Relaxed structures from a DFT study of interstitial H in a stack of amorphous HfO2 and amorphous SiO2 between TiN(001) electrodes with 1.7 more O per nm²

They can include metastable forms and reference structures, such as a clean host or a free molecule. Learned potentials proposed many of the starting structures, and made any amorphous part.

A periodic cell (HHf35N65O122Si24Ti65), relaxed in r2SCAN:
312
Lattice="10.79 0 0 0 10.79 0 -0.2897 2.055 31.5144" pbc="T T T"
N 6.377 0.288 0.043
N 3.924 1.937 0.049
N 5.533 4.41 0.019
N 0.563 7.719 0.005
N 8.855 9.406 0.031
N 2.238 10.223 0.034
N 8.055 2.736 0.107
Ti 3.486 4.011 0.137
N 9.697 5.266 0.073
Ti 0.999 5.694 0.13
Ti 5.113 6.487 0.143
N 7.183 6.873 0.067
Ti 2.644 8.139 0.142
N 4.681 8.547 0.057
Ti 4.307 10.627 0.08
Ti 5.956 2.324 0.167
Ti 6.405 0.257 2.143
N 8.462 0.679 2.092
Ti 10.536 1.086 2.067
N 1.806 1.511 2.091
Ti 3.86 1.904 2.132
N 5.974 2.335 2.132
Ti 8.102 2.742 2.116
N 10.124 3.168 2.096
Ti 1.37 3.532 2.118
N 3.475 4 2.112
N 7.628 4.82 2.106
Ti 9.664 5.245 2.124
N 0.974 5.665 2.099
Ti 3.05 6.078 2.119
N 5.138 6.494 2.119
Ti 7.239 6.915 2.122
N 9.279 7.325 2.088
Ti 0.513 7.768 2.132
N 2.627 8.16 2.116
N 6.803 8.979 2.09
Ti 8.865 9.4 2.106
N 0.146 9.816 2.065
Ti 2.202 10.267 2.114
N 4.305 10.641 2.122
Ti 5.595 4.422 2.162
Ti 4.737 8.585 2.154
N 10.486 1.027 4.162
Ti 5.964 2.325 4.222
N 1.44 3.659 4.163
Ti 3.472 4.003 4.219
N 5.556 4.414 4.243
N 9.694 5.239 4.234
Ti 0.992 5.687 4.203
N 3.062 6.084 4.246
Ti 5.127 6.495 4.214
N 7.214 6.902 4.246
N 0.564 7.747 4.225
Ti 2.638 8.156 4.229
N 4.727 8.569 4.246
Ti 6.807 8.989 4.228
N 8.865 9.396 4.217
Ti 0.147 9.809 4.248
Ti 4.304 10.65 4.248
N 6.386 11.049 4.246
Ti 8.451 0.684 4.293
Ti 1.8 1.514 4.309
N 3.87 1.923 4.261
N 8.052 2.754 4.253
Ti 10.131 3.155 4.298
Ti 7.629 4.816 4.277
Ti 9.281 7.322 4.265
N 2.222 10.242 4.263
H 0.547 2.346 5.329
N 5.957 2.332 6.349
Ti 1.348 3.572 6.328
N 3.45 4.006 6.329
Ti 5.549 4.425 6.316
Ti 9.685 5.262 6.331
N 0.978 5.663 6.35
N 5.138 6.491 6.328
Ti 0.568 7.746 6.321
N 2.654 8.153 6.344
Ti 4.747 8.559 6.331
Ti 8.887 9.386 6.331
Ti 6.387 11.03 6.35
N 8.462 0.678 6.378
Ti 10.541 1.109 6.36
Ti 3.902 1.937 6.424
Ti 7.996 2.764 6.404
N 7.614 4.833 6.374
Ti 3.072 6.089 6.397
Ti 7.195 6.902 6.39
N 9.286 7.321 6.379
N 6.812 8.981 6.393
N 0.153 9.823 6.379
Ti 2.23 10.205 6.413
N 4.313 10.632 6.377
N 1.881 1.459 6.456
N 10.011 3.22 6.474
Ti 8.428 0.644 8.441
Ti 5.935 2.342 8.438
N 1.351 3.621 8.442
Ti 3.451 4.023 8.374
N 5.519 4.419 8.374
N 9.694 5.248 8.423
Ti 0.925 5.7 8.439
Ti 5.158 6.505 8.402
N 0.577 7.746 8.437
Ti 2.662 8.152 8.425
N 4.77 8.576 8.406
N 8.893 9.388 8.414
Ti 4.377 10.571 8.393
N 10.533 1.101 8.55
Ti 1.752 1.556 8.455
Ti 10.101 3.239 8.464
Ti 7.596 4.785 8.457
N 3.068 6.082 8.531
N 7.224 6.9 8.547
Ti 9.339 7.314 8.469
Ti 6.844 9.034 8.543
Ti 0.129 9.752 8.463
N 6.376 11.043 8.476
N 3.858 1.916 8.551
N 8.016 2.746 8.622
N 2.27 10.226 8.717
O 2.903 8.072 10.447
O 5.835 2.48 10.484
O 7.577 4.767 10.508
O 5.19 6.453 10.534
O 9.234 7.114 10.539
O 0.196 9.898 10.483
O 8.521 11.473 10.494
O 1.668 1.912 10.605
O 3.128 4.021 10.566
O 1.013 5.805 10.569
O 7.146 8.904 10.607
Hf 3.86 2.099 10.698
O 10.089 3.044 10.698
Hf 3.26 6.109 10.687
Hf 7.18 6.791 10.732
Hf 7.777 2.765 10.927
Hf 2.16 9.795 11.041
Hf 10.592 0.998 11.105
O 3.966 10.839 11.224
Hf 1.031 3.941 11.405
Hf 10.481 7.066 12.035
Hf 7.908 10.139 12.036
O 1.381 8.182 12.391
O 6.816 1.136 12.48
O 1.316 11.094 12.507
O 10.488 5.044 12.631
O 2.628 5.503 12.626
O 9.434 1.091 12.734
O 9.371 8.807 12.746
O 3.863 2.149 12.752
O 7.154 6.663 12.844
O 7.974 3.472 12.851
O 6.107 9.509 12.941
O 5.093 4.474 13.162
Hf 4.925 11.187 13.202
O 1.393 3.151 13.452
Hf 6.85 4.839 13.816
Hf 2.309 7.171 13.846
O 4.165 7.704 13.844
Hf 3.387 3.917 13.978
Hf 8.046 1.752 14.099
O 10.505 6.981 14.189
Hf 6.125 7.912 14.182
Hf 1.835 1.056 14.309
O 3.35 10.379 14.281
O 8.217 10.404 14.407
Hf 10.648 4.73 14.62
Hf 9.817 8.985 14.76
O 5.951 11.639 14.945
O 1.803 5.484 15.039
O 0.207 10.727 15.008
O 3.512 2.098 15.101
O 9.674 2.941 15.057
O 6.772 3.241 15.181
O 6.069 6.165 15.231
O 1.74 8.384 15.394
O 8.557 5.198 15.481
O 8.002 8.12 15.473
O 4.209 4.265 15.828
O 5.523 9.091 15.785
Hf 3.535 9.216 16.112
O 8.19 1.46 16.241
O 1.266 2.028 16.223
Hf 5.111 2.298 16.272
Hf 7.131 10.325 16.268
O 3.484 7.048 16.524
Hf 10.249 1.124 16.56
O -0.044 5.321 16.745
O 10.322 7.903 16.697
Hf 8.216 3.514 16.768
Hf 1.406 6.816 16.815
Hf 5.01 5.739 16.872
Hf 8.629 6.724 16.902
O 9.183 10.108 16.939
O 3.127 10.885 16.965
O 6.229 3.914 17.523
O 6.086 11.606 17.536
O 9.873 2.785 17.737
O 6.729 6.786 17.708
Hf 2.237 1.593 17.985
O 4.095 2.562 18.115
O 0.504 11.077 18.121
O 1.478 8.469 18.187
O 6.989 9.359 18.162
O 8.672 4.981 18.263
Hf 10.31 9.226 18.401
O 4.139 9 18.522
Hf 0.065 4.309 18.596
O 1.607 5.796 18.627
O 4.474 6.236 18.768
O 9.139 7.473 18.985
O 1.492 3.122 19.077
Hf 5.742 7.954 19.067
O 7.532 2.137 19.202
Hf 5.814 3.089 19.322
Hf 7.03 11.007 19.344
Hf 2.526 9.19 19.717
O 9.004 10.34 19.921
O 2.722 11.332 19.873
Hf 2.945 5.745 20.111
Hf 8.412 5.942 20.123
O 5.322 12.021 20.148
O 0.455 9.314 20.384
O 10.155 4.792 20.547
O 7.035 4.337 20.559
O 4.576 4.498 20.63
O 6.308 6.692 20.631
O 6.297 9.397 20.617
O 3.07 7.598 20.701
Si 3.914 11.714 20.899
Si 10.014 10.043 21.183
Si 5.879 5.25 21.284
O 1.721 5.143 21.571
O 4.129 10.264 21.637
O 3.731 2.151 21.932
O 10.565 11.34 21.936
Si 0.294 4.545 21.954
O 8.414 6.243 22.043
Si 5.676 9.827 22.044
O 0.393 2.976 22.295
O 9.298 9.075 22.271
O 6.521 11.138 22.514
O 5.749 5.205 22.875
Si 0.442 1.548 23.009
O 5.637 8.744 23.226
O 10.366 5.186 23.256
O 1.972 11.891 23.34
Si 3.359 1.897 23.519
O 6.564 2.802 23.503
Si 8.927 5.895 23.522
O 0.649 8.477 23.611
Si 9.821 8.656 23.763
Si 6.223 12.049 23.847
O 3.191 9.209 24.035
Si 6.409 4.319 24.081
O 4.62 11.863 24.131
O 7.874 4.959 24.34
O 9.131 7.301 24.286
O 10.491 12.216 24.437
O 3.184 3.199 24.453
Si 4.618 8.571 24.473
Si 1.76 8.895 24.719
O 4.335 7.011 24.792
O 9.541 9.819 24.84
O 7.091 11.485 25.044
O 5.406 4.27 25.355
Si -0.223 10.926 25.445
O 1.241 10.221 25.462
Si 3.856 3.925 25.761
O 1.964 7.669 25.763
O 5.145 9.199 25.869
Si 3.298 6.795 26.046
O 2.973 5.242 26.066
Si 7.162 11.585 26.669
O 10.248 11.362 26.933
O 7.873 2.213 26.959
O 3.768 3.127 27.148
O 7.871 10.211 27.147
O 5.628 11.731 27.185
O 4.011 7.376 27.39
Si 4.923 8.73 27.435
O 8.21 4.814 27.583
O 8.67 7.502 27.605
O 1.702 12.45 27.625
O 10.183 3.02 27.822
Si 8.582 3.272 27.973
Si 0.122 12.375 28.018
Si 7.911 8.887 28.11
O 6.322 8.475 28.157
O 4.166 9.897 28.286
Si 2.833 2.554 28.359
Si 8.533 6.127 28.52
Si 5.002 11.28 28.61
O 3.928 12.397 29.202
O 2.093 3.526 29.39
O 9.801 5.646 29.43
O 8.09 2.919 29.466
O 8.674 9.29 29.47
O -0.083 11.806 29.489
O 7.339 6.499 29.555
O 6.239 11.062 29.579
Ti 8.143 2.765 31.286
Ti 1.611 3.571 31.256
Ti 9.889 5.27 31.252
Ti 8.946 9.349 31.284
Ti -0.138 11.842 31.333
Ti 7.289 6.842 31.365
Ti 6.497 11.061 31.442
N 10.27 3.187 31.499
N 1.13 5.641 31.499
N 2.767 8.131 31.484

A periodic cell (HHf35N65O122Si24Ti65), relaxed in r2SCAN:
312
Lattice="10.79 0 0 0 10.79 0 -0.2897 2.055 31.5144" pbc="T T T"
N 6.381 0.289 0.044
N 3.928 1.938 0.045
N 5.531 4.414 0.015
N 0.562 7.721 0.006
N 8.857 9.412 0.033
N 2.239 10.22 0.034
N 8.057 2.737 0.105
Ti 3.486 4.012 0.136
N 9.696 5.274 0.066
Ti 1.002 5.693 0.134
Ti 5.108 6.491 0.141
N 7.179 6.877 0.065
Ti 2.64 8.139 0.142
N 4.679 8.548 0.057
Ti 4.307 10.625 0.077
Ti 5.958 2.324 0.165
Ti 6.41 0.261 2.145
N 8.468 0.686 2.102
Ti 10.543 1.091 2.077
N 1.81 1.506 2.076
Ti 3.862 1.901 2.126
N 5.974 2.337 2.129
Ti 8.101 2.746 2.119
N 10.123 3.173 2.095
Ti 1.37 3.524 2.118
N 3.474 3.996 2.111
N 7.62 4.823 2.096
Ti 9.653 5.247 2.11
N 0.969 5.659 2.107
Ti 3.049 6.073 2.123
N 5.136 6.494 2.119
Ti 7.235 6.924 2.115
N 9.275 7.336 2.08
Ti 0.512 7.773 2.137
N 2.627 8.159 2.116
N 6.802 8.985 2.089
Ti 8.865 9.413 2.107
N 0.146 9.825 2.073
Ti 2.203 10.267 2.111
N 4.308 10.642 2.118
Ti 5.59 4.42 2.157
Ti 4.736 8.586 2.154
N 10.53 1.109 4.24
Ti 5.965 2.327 4.219
N 1.466 3.536 4.167
Ti 3.477 3.994 4.217
N 5.551 4.416 4.241
N 9.614 5.306 4.161
Ti 0.987 5.67 4.209
Ti 5.121 6.493 4.217
N 7.207 6.911 4.238
N 0.565 7.741 4.226
Ti 2.634 8.16 4.232
N 4.727 8.569 4.245
Ti 6.807 8.992 4.228
N 8.87 9.403 4.222
Ti 4.3 10.646 4.242
N 6.388 11.051 4.247
Ti 8.465 0.684 4.302
Ti 1.816 1.495 4.294
N 3.882 1.917 4.255
N 8.052 2.754 4.255
Ti 10.121 3.187 4.298
Ti 7.615 4.828 4.27
N 3.051 6.077 4.252
Ti 9.277 7.334 4.261
Ti 0.153 9.818 4.254
N 2.224 10.232 4.257
H 0.119 4.399 5.303
N 5.952 2.33 6.348
Ti 1.336 3.607 6.326
N 3.448 4.004 6.328
Ti 5.545 4.42 6.317
Ti 9.716 5.218 6.305
N 5.144 6.492 6.328
Ti 0.57 7.761 6.327
N 2.657 8.162 6.349
Ti 4.745 8.563 6.329
Ti 8.878 9.396 6.332
Ti 6.383 11.028 6.348
N 8.445 0.672 6.386
Ti 10.525 1.07 6.383
N 1.799 1.523 6.385
Ti 3.883 1.943 6.419
Ti 8.001 2.751 6.4
N 7.625 4.825 6.368
N 1.028 5.742 6.414
Ti 3.088 6.089 6.402
Ti 7.196 6.897 6.39
N 9.29 7.307 6.375
N 6.81 8.978 6.392
N 0.156 9.815 6.384
Ti 2.226 10.224 6.411
N 4.305 10.641 6.372
N 10.038 3.074 6.487
Ti 8.421 0.631 8.449
Ti 1.751 1.556 8.44
Ti 5.922 2.344 8.434
N 1.349 3.621 8.443
Ti 3.446 4.025 8.377
N 5.521 4.418 8.37
Ti 7.609 4.781 8.45
N 9.694 5.235 8.404
Ti 0.923 5.702 8.45
Ti 5.167 6.502 8.402
N 0.578 7.75 8.441
Ti 2.668 8.165 8.426
N 4.769 8.579 8.406
N 8.891 9.38 8.413
Ti 4.37 10.576 8.386
N 3.852 1.917 8.542
Ti 10.104 3.215 8.47
N 3.071 6.086 8.537
N 7.227 6.896 8.545
Ti 9.337 7.313 8.462
Ti 6.834 9.028 8.546
Ti 0.126 9.754 8.473
N 6.368 11.04 8.475
N 10.527 1.088 8.571
N 8.011 2.737 8.621
N 2.265 10.228 8.708
O 2.906 8.072 10.449
O 5.829 2.477 10.48
O 7.58 4.762 10.499
O 5.194 6.45 10.533
O 9.237 7.107 10.533
O 0.196 9.886 10.488
O 8.512 11.468 10.496
O 1.665 1.913 10.602
O 3.129 4.021 10.564
O 1.013 5.804 10.573
O 7.146 8.899 10.605
Hf 3.85 2.094 10.69
O 10.088 3.042 10.692
Hf 3.266 6.109 10.689
Hf 7.185 6.785 10.729
Hf 7.769 2.759 10.925
Hf 10.59 0.995 11.093
Hf 2.157 9.79 11.05
O 3.962 10.837 11.221
Hf 1.032 3.936 11.403
Hf 10.483 7.062 12.033
Hf 7.906 10.135 12.037
O 1.383 8.178 12.395
O 6.815 1.136 12.479
O 1.314 11.094 12.504
O 10.489 5.04 12.63
O 2.631 5.502 12.627
O 9.433 1.089 12.727
O 3.867 2.15 12.745
O 9.371 8.803 12.744
O 7.973 3.471 12.848
O 7.155 6.66 12.842
O 6.105 9.508 12.938
O 5.094 4.474 13.158
Hf 4.925 11.191 13.199
O 1.398 3.145 13.447
Hf 6.85 4.838 13.815
Hf 2.31 7.166 13.849
O 4.163 7.707 13.848
Hf 3.389 3.913 13.973
Hf 8.05 1.752 14.096
O 10.5 6.977 14.188
Hf 6.126 7.912 14.181
Hf 1.831 1.058 14.306
O 3.347 10.378 14.275
O 8.217 10.402 14.404
Hf 10.644 4.735 14.621
Hf 9.816 8.983 14.758
O 5.95 11.637 14.943
O 1.799 5.483 15.04
O 0.204 10.727 15.005
O 3.513 2.095 15.095
O 9.674 2.941 15.054
O 6.771 3.239 15.18
O 6.066 6.165 15.227
O 1.735 8.383 15.393
O 8.555 5.197 15.481
O 8.003 8.119 15.471
O 4.208 4.263 15.824
O 5.524 9.09 15.784
Hf 3.535 9.216 16.099
O 8.191 1.459 16.237
O 1.267 2.024 16.222
Hf 5.11 2.297 16.27
Hf 7.131 10.325 16.267
O 3.482 7.05 16.521
Hf 10.249 1.122 16.56
O -0.049 5.324 16.748
O 10.32 7.905 16.697
Hf 8.214 3.512 16.767
Hf 1.404 6.817 16.818
Hf 5.007 5.739 16.87
Hf 8.628 6.723 16.903
O 9.181 10.108 16.941
O 3.129 10.881 16.962
O 6.227 3.913 17.522
O 6.087 11.607 17.534
O 9.872 2.785 17.734
O 6.726 6.786 17.703
Hf 2.237 1.588 17.984
O 4.093 2.56 18.113
O 0.504 11.074 18.12
O 1.475 8.465 18.192
O 6.988 9.358 18.161
O 8.669 4.979 18.264
Hf 10.308 9.225 18.403
O 4.138 8.998 18.531
Hf 0.064 4.307 18.597
O 1.608 5.791 18.627
O 4.472 6.234 18.766
O 9.137 7.471 18.985
O 1.489 3.117 19.075
Hf 5.742 7.953 19.067
O 7.531 2.137 19.201
Hf 5.813 3.088 19.321
Hf 7.029 11.006 19.343
Hf 2.525 9.186 19.721
O 9.002 10.34 19.922
O 2.72 11.329 19.874
Hf 2.945 5.742 20.112
Hf 8.411 5.94 20.124
O 5.32 12.02 20.148
O 0.452 9.311 20.386
O 10.153 4.789 20.548
O 7.034 4.334 20.561
O 4.576 4.496 20.63
O 6.307 6.691 20.63
O 6.298 9.396 20.617
O 3.068 7.594 20.705
Si 3.913 11.712 20.898
Si 10.012 10.042 21.185
Si 5.879 5.249 21.285
O 1.719 5.14 21.571
O 4.129 10.263 21.637
O 3.729 2.149 21.932
O 10.566 11.338 21.937
Si 0.293 4.542 21.955
O 8.412 6.242 22.044
Si 5.677 9.827 22.043
O 0.389 2.974 22.298
O 9.294 9.077 22.274
O 6.521 11.139 22.512
O 5.747 5.207 22.876
Si 0.441 1.546 23.011
O 5.638 8.744 23.226
O 10.365 5.186 23.256
O 1.971 11.889 23.342
Si 3.358 1.895 23.52
O 6.56 2.803 23.501
Si 8.927 5.894 23.523
O 0.648 8.48 23.61
Si 9.82 8.656 23.765
Si 6.222 12.049 23.845
O 3.191 9.21 24.033
Si 6.407 4.319 24.081
O 4.619 11.861 24.13
O 7.873 4.958 24.34
O 9.131 7.3 24.288
O 10.491 12.213 24.439
O 3.184 3.196 24.455
Si 4.617 8.572 24.472
Si 1.76 8.895 24.718
O 4.336 7.012 24.791
O 9.541 9.817 24.845
O 7.091 11.488 25.042
O 5.406 4.27 25.356
Si -0.222 10.925 25.449
O 1.242 10.22 25.464
Si 3.856 3.925 25.762
O 1.963 7.667 25.76
O 5.144 9.202 25.867
Si 3.298 6.796 26.044
O 2.973 5.242 26.064
Si 7.161 11.588 26.668
O 10.25 11.36 26.937
O 7.874 2.215 26.958
O 7.87 10.213 27.145
O 3.767 3.129 27.151
O 5.628 11.735 27.183
O 4.01 7.378 27.388
Si 4.923 8.732 27.433
O 8.213 4.816 27.581
O 8.672 7.505 27.607
O 1.703 12.45 27.627
O 10.184 3.021 27.819
Si 8.584 3.273 27.971
Si 0.123 12.376 28.02
Si 7.91 8.89 28.109
O 6.322 8.476 28.154
O 4.166 9.9 28.284
Si 2.832 2.556 28.362
Si 8.534 6.129 28.519
Si 5.001 11.283 28.608
O 3.928 12.399 29.202
O 2.091 3.526 29.393
O 9.8 5.647 29.432
O 8.093 2.92 29.465
O 8.672 9.296 29.468
O -0.084 11.813 29.493
O 7.337 6.499 29.551
O 6.238 11.064 29.578
Ti 8.147 2.77 31.284
Ti 1.613 3.576 31.262
Ti 9.885 5.271 31.254
Ti 8.952 9.355 31.282
Ti -0.136 11.848 31.338
Ti 7.281 6.848 31.359
Ti 6.499 11.065 31.44
N 10.267 3.191 31.508
N 1.131 5.64 31.499
N 2.764 8.132 31.487

A periodic cell (HHf35N65O122Si24Ti65), relaxed in r2SCAN:
312
Lattice="10.79 0 0 0 10.79 0 -0.2897 2.055 31.5144" pbc="T T T"
N 6.379 0.286 0.045
N 5.53 4.413 0.017
N 0.561 7.72 0.009
N 8.857 9.413 0.032
N 2.242 10.219 0.036
N 3.927 1.94 0.053
N 8.052 2.74 0.101
Ti 3.48 4.012 0.145
N 9.697 5.279 0.077
Ti 0.997 5.693 0.141
Ti 5.109 6.488 0.142
N 7.18 6.873 0.068
Ti 2.641 8.137 0.144
N 4.685 8.549 0.061
Ti 4.311 10.623 0.083
Ti 5.956 2.325 0.166
Ti 6.412 0.264 2.147
N 8.473 0.693 2.09
Ti 10.546 1.101 2.077
N 1.81 1.514 2.082
Ti 3.86 1.901 2.134
N 5.973 2.334 2.131
Ti 8.103 2.747 2.111
N 10.123 3.176 2.085
Ti 1.368 3.54 2.132
N 3.47 3.997 2.121
N 7.625 4.819 2.1
Ti 9.661 5.243 2.126
N 0.97 5.662 2.111
Ti 3.044 6.075 2.125
N 5.133 6.49 2.117
Ti 7.241 6.918 2.114
N 9.28 7.333 2.1
Ti 0.519 7.771 2.14
N 2.631 8.162 2.122
N 6.808 8.982 2.1
Ti 8.878 9.415 2.098
N 0.156 9.828 2.063
Ti 2.21 10.269 2.111
N 4.311 10.643 2.124
Ti 5.589 4.414 2.16
Ti 4.735 8.582 2.156
N 8.936 9.503 4.14
N 10.542 1.109 4.231
Ti 5.965 2.329 4.222
N 8.044 2.752 4.247
N 1.389 3.583 4.234
Ti 3.457 3.999 4.223
N 5.546 4.409 4.239
N 9.692 5.257 4.236
Ti 0.989 5.672 4.214
Ti 5.114 6.49 4.213
N 7.162 6.825 4.184
N 0.557 7.745 4.231
Ti 2.639 8.155 4.236
N 4.737 8.572 4.25
Ti 0.166 9.832 4.248
Ti 4.298 10.643 4.249
Ti 8.466 0.702 4.292
Ti 1.819 1.514 4.295
N 3.881 1.924 4.26
Ti 10.113 3.16 4.279
Ti 7.629 4.812 4.27
N 3.05 6.079 4.253
Ti 9.26 7.346 4.292
Ti 6.835 8.982 4.258
N 2.229 10.238 4.26
N 6.391 11.044 4.251
H 8.056 8.171 5.276
N 5.957 2.336 6.349
Ti 1.367 3.589 6.346
N 3.459 4.007 6.331
Ti 5.55 4.413 6.317
Ti 9.696 5.235 6.332
N 5.143 6.491 6.328
Ti 0.583 7.747 6.332
N 2.652 8.157 6.349
Ti 4.732 8.569 6.343
Ti 8.864 9.357 6.312
N 8.456 0.671 6.378
Ti 10.529 1.088 6.369
N 1.802 1.514 6.384
Ti 3.876 1.938 6.42
Ti 8.023 2.77 6.397
N 10.1 3.163 6.394
N 7.619 4.83 6.37
N 0.982 5.665 6.358
Ti 3.079 6.082 6.402
Ti 7.199 6.891 6.397
N 0.149 9.814 6.379
Ti 2.232 10.228 6.415
N 4.305 10.644 6.379
Ti 6.38 11.047 6.357
N 9.356 7.264 6.452
N 6.745 9.019 6.469
Ti 8.431 0.641 8.441
Ti 1.749 1.562 8.441
Ti 5.931 2.347 8.432
Ti 10.111 3.213 8.448
Ti 3.445 4.022 8.379
N 5.523 4.417 8.372
N 9.703 5.226 8.423
Ti 0.934 5.683 8.446
Ti 5.157 6.494 8.403
N 0.584 7.742 8.445
Ti 2.664 8.155 8.428
N 4.758 8.58 8.42
N 8.894 9.388 8.401
Ti 4.361 10.579 8.399
N 3.853 1.918 8.544
N 1.353 3.617 8.457
Ti 7.609 4.774 8.453
N 3.069 6.08 8.535
N 7.228 6.895 8.546
Ti 9.354 7.3 8.484
Ti 0.12 9.755 8.462
N 6.366 11.049 8.483
N 10.53 1.095 8.556
N 8.018 2.736 8.61
Ti 6.824 9.047 8.556
N 2.262 10.225 8.706
O 5.833 2.478 10.479
O 7.579 4.759 10.501
O 5.191 6.447 10.535
O 9.234 7.102 10.546
O 2.898 8.068 10.453
O 0.193 9.889 10.483
O 8.517 11.467 10.49
O 1.667 1.905 10.602
O 3.129 4.017 10.572
O 1.014 5.802 10.575
O 7.152 8.895 10.609
Hf 3.855 2.093 10.691
O 10.086 3.037 10.688
Hf 3.26 6.106 10.691
Hf 7.179 6.78 10.731
Hf 7.774 2.757 10.925
Hf 2.154 9.79 11.045
Hf 10.591 0.994 11.095
O 3.964 10.834 11.214
Hf 1.027 3.932 11.395
Hf 10.484 7.058 12.04
Hf 7.911 10.135 12.037
O 1.381 8.178 12.401
O 6.817 1.133 12.477
O 1.313 11.089 12.504
O 10.49 5.035 12.631
O 2.635 5.505 12.632
O 9.433 1.089 12.726
O 3.87 2.143 12.746
O 9.374 8.805 12.746
O 7.973 3.469 12.847
O 7.155 6.659 12.843
O 6.11 9.505 12.937
O 5.095 4.47 13.154
Hf 4.926 11.184 13.197
O 1.401 3.14 13.441
Hf 6.848 4.836 13.814
O 4.167 7.71 13.847
Hf 2.316 7.167 13.851
Hf 3.389 3.91 13.968
Hf 8.048 1.751 14.096
O 10.49 6.973 14.191
Hf 6.13 7.911 14.182
Hf 1.831 1.058 14.304
O 3.349 10.378 14.275
O 8.218 10.403 14.405
Hf 10.639 4.737 14.622
Hf 9.816 8.985 14.759
O 5.95 11.636 14.94
O 1.793 5.484 15.042
O 0.204 10.729 15.005
O 3.511 2.095 15.096
O 9.672 2.94 15.054
O 6.77 3.238 15.179
O 6.065 6.163 15.226
O 1.732 8.385 15.392
O 8.552 5.195 15.482
O 8.001 8.12 15.473
O 4.206 4.264 15.82
O 5.523 9.09 15.784
Hf 3.533 9.218 16.1
O 8.189 1.459 16.238
O 1.265 2.026 16.221
Hf 5.108 2.297 16.268
Hf 7.13 10.324 16.266
O 3.48 7.05 16.517
Hf 10.248 1.124 16.558
O -0.055 5.329 16.75
O 10.319 7.907 16.698
Hf 8.211 3.511 16.769
Hf 1.401 6.819 16.816
Hf 5.005 5.739 16.867
Hf 8.629 6.723 16.903
O 9.18 10.11 16.941
O 3.127 10.883 16.962
O 6.224 3.915 17.52
O 6.084 11.605 17.532
O 9.871 2.786 17.733
O 6.725 6.786 17.703
Hf 2.236 1.591 17.983
O 4.093 2.561 18.112
O 0.503 11.076 18.12
O 1.474 8.468 18.19
O 6.988 9.359 18.161
O 8.665 4.979 18.265
Hf 10.307 9.227 18.403
O 4.137 8.999 18.527
Hf 0.062 4.309 18.597
O 1.606 5.793 18.624
O 4.47 6.236 18.764
O 9.136 7.471 18.985
O 1.488 3.12 19.074
Hf 5.741 7.954 19.065
O 7.529 2.139 19.194
Hf 5.81 3.09 19.319
Hf 7.028 11.008 19.341
Hf 2.524 9.189 19.718
O 9.001 10.343 19.922
O 2.722 11.332 19.874
Hf 2.943 5.744 20.109
Hf 8.408 5.941 20.123
O 5.321 12.023 20.147
O 0.451 9.313 20.385
O 10.152 4.792 20.547
O 7.032 4.334 20.561
O 4.574 4.498 20.628
O 6.305 6.691 20.629
O 6.297 9.397 20.616
O 3.065 7.596 20.702
Si 3.913 11.714 20.899
Si 10.012 10.044 21.185
Si 5.877 5.249 21.284
O 1.72 5.137 21.569
O 4.129 10.266 21.638
O 3.73 2.152 21.933
O 10.567 11.338 21.938
Si 0.292 4.545 21.954
O 8.41 6.246 22.043
Si 5.677 9.828 22.043
O 0.383 2.977 22.298
O 9.295 9.079 22.275
O 6.521 11.139 22.514
O 5.745 5.206 22.875
Si 0.439 1.549 23.011
O 5.637 8.745 23.226
O 10.366 5.192 23.254
O 1.97 11.896 23.343
Si 3.36 1.899 23.521
O 6.561 2.804 23.502
Si 8.925 5.897 23.521
O 0.647 8.48 23.613
Si 9.819 8.658 23.766
Si 6.223 12.05 23.846
O 3.19 9.21 24.034
Si 6.407 4.321 24.081
O 4.62 11.863 24.131
O 7.872 4.96 24.338
O 9.128 7.303 24.288
O 10.489 12.215 24.439
O 3.186 3.199 24.457
Si 4.617 8.573 24.472
Si 1.76 8.896 24.72
O 4.336 7.013 24.792
O 9.541 9.819 24.846
O 7.093 11.49 25.043
O 5.407 4.272 25.358
Si -0.222 10.927 25.449
O 1.242 10.223 25.464
Si 3.857 3.927 25.765
O 1.964 7.67 25.763
O 5.145 9.203 25.867
Si 3.298 6.797 26.046
O 2.974 5.244 26.067
Si 7.164 11.59 26.669
O 10.252 11.364 26.937
O 7.876 2.218 26.959
O 7.872 10.216 27.147
O 3.769 3.133 27.154
O 5.63 11.737 27.183
O 4.012 7.378 27.39
Si 4.925 8.732 27.433
O 8.217 4.819 27.586
O 8.677 7.507 27.609
O 1.705 12.453 27.628
O 10.186 3.023 27.823
Si 8.585 3.276 27.974
Si 0.125 12.378 28.022
Si 7.912 8.89 28.109
O 6.324 8.478 28.153
O 4.167 9.9 28.284
Si 2.834 2.559 28.366
Si 8.539 6.131 28.525
Si 5.001 11.284 28.606
O 3.93 12.399 29.204
O 2.094 3.527 29.4
O 9.802 5.652 29.441
O 8.092 2.92 29.467
O 8.672 9.298 29.47
O -0.08 11.809 29.493
O 7.34 6.505 29.553
O 6.24 11.062 29.575
Ti 8.15 2.772 31.287
Ti 1.61 3.582 31.27
Ti 9.891 5.272 31.266
Ti 8.958 9.35 31.279
Ti -0.128 11.853 31.338
Ti 7.282 6.846 31.362
Ti 6.498 11.07 31.432
N 10.273 3.192 31.501
N 1.131 5.643 31.504
N 2.765 8.134 31.49
